Relaxed crystal structures

K2LiCoCl6 (P-3m1), relaxed in r2SCAN+rVV10:
{"group": "P-3m1", "cell": {"a": 6.69, "c": 5.871}, "sites": [["K", "2d", "1/3", "2/3", 0.283], ["Li", "1a", 0, 0, 0], ["Co", "1b", 0, 0, 0.5], ["Cl", "6i", 0.1591, 0.8409, 0.7236]]}

KCoO2 (R-3m), relaxed in r2SCAN+rVV10:
{"group": "R-3m", "cell": {"a": 2.948, "c": 17.317}, "sites": [["K", "3a", 0, 0, 0], ["Co", "3b", 0, 0, 0.5], ["O", "6c", 0, 0, 0.2214]]}

K2LiCoF6 (Fm-3m), relaxed in r2SCAN+rVV10:
{"group": "Fm-3m", "cell": {"a": 7.776}, "sites": [["K", "8c", 0.25, 0.25, 0.25], ["Li", "4b", 0.5, 0.5, 0.5], ["Co", "4a", 0, 0, 0], ["F", "24e", 0.2375, 0, 0]]}

K2NaCoF6 (Fm-3m), relaxed in r2SCAN+rVV10:
{"group": "Fm-3m", "cell": {"a": 8.052}, "sites": [["K", "8c", 0.25, 0.25, 0.25], ["Na", "4b", 0.5, 0.5, 0.5], ["Co", "4a", 0, 0, 0], ["F", "24e", 0.2282, 0, 0]]}

K2CoIO6 (I4/mmm), relaxed in r2SCAN+rVV10:
{"group": "I4/mmm", "cell": {"a": 5.667, "c": 7.55}, "sites": [["K", "4d", 0, 0.5, 0.25], ["Co", "2a", 0, 0, 0], ["I", "2b", 0, 0, 0.5], ["O", "4e", 0, 0, 0.2419], ["O", "8h", 0.268, 0.268, 0]]}

K2CoIO6 (R3), relaxed in r2SCAN+rVV10:
{"group": "R3", "cell": {"a": 5.105, "c": 18.154}, "sites": [["K", "3a", 0, 0, 0.356], ["K", "3a", 0, 0, 0.6471], ["Co", "3a", 0, 0, 0.1688], ["I", "3a", 0, 0, 0.8374], ["O", "9b", 0.3339, 0.0531, 0.2288], ["O", "9b", 0.6719, 0.9522, 0.7776]]}

KBiCo2O6 (P312), relaxed in r2SCAN+rVV10:
{"group": "P312", "cell": {"a": 5.145, "c": 6.393}, "sites": [["K", "1c", "1/3", "2/3", 0], ["Bi", "1b", 0, 0, 0.5], ["Co", "1d", "1/3", "2/3", 0.5], ["Co", "1f", "2/3", "1/3", 0.5], ["O", "6l", 0.3652, -0.0003, 0.3429]]}

KCoClF3 (P4bm), relaxed in r2SCAN+rVV10:
{"group": "P4bm", "cell": {"a": 5.077, "c": 6.883}, "sites": [["K", "2b", 0.5, 0, 0], ["Co", "2a", 0, 0, 0.3978], ["Cl", "2a", 0, 0, 0.7137], ["F", "2a", 0, 0, 0.1287], ["F", "4c", 0.1817, 0.6817, 0.3817]]}

K2AgCoF6 (R-3), relaxed in r2SCAN+rVV10:
{"group": "R-3", "cell": {"a": 5.915, "c": 13.997}, "sites": [["K", "6c", 0, 0, 0.2491], ["Ag", "3b", 0, 0, 0.5], ["Co", "3a", 0, 0, 0], ["F", "18f", 0.191, 0.2907, 0.0758]]}

KPbCoO4 (P2/c), relaxed in r2SCAN+rVV10:
{"group": "P2/c", "cell": {"a": 6.43, "b": 6.232, "c": 5.3, "beta": 104.06}, "sites": [["K", "2f", 0.5, 0.8519, 0.25], ["Co", "2e", 0, 0.1153, 0.25], ["Pb", "2e", 0, 0.6315, 0.25], ["O", "4g", 0.8387, 0.1006, 0.5164], ["O", "4g", 0.8286, 0.6613, 0.561]]}

KCoC4O4 (R3), relaxed in r2SCAN+rVV10:
{"group": "R3", "cell": {"a": 7.235, "c": 13.138}, "sites": [["K", "3a", 0, 0, 0.503], ["Co", "3a", 0, 0, 0.0823], ["C", "3a", 0, 0, 0.215], ["O", "3a", 0, 0, 0.3032], ["C", "9b", 0.2484, 0.1802, 0.0326], ["O", "9b", 0.4099, 0.2992, 0.9948]]}
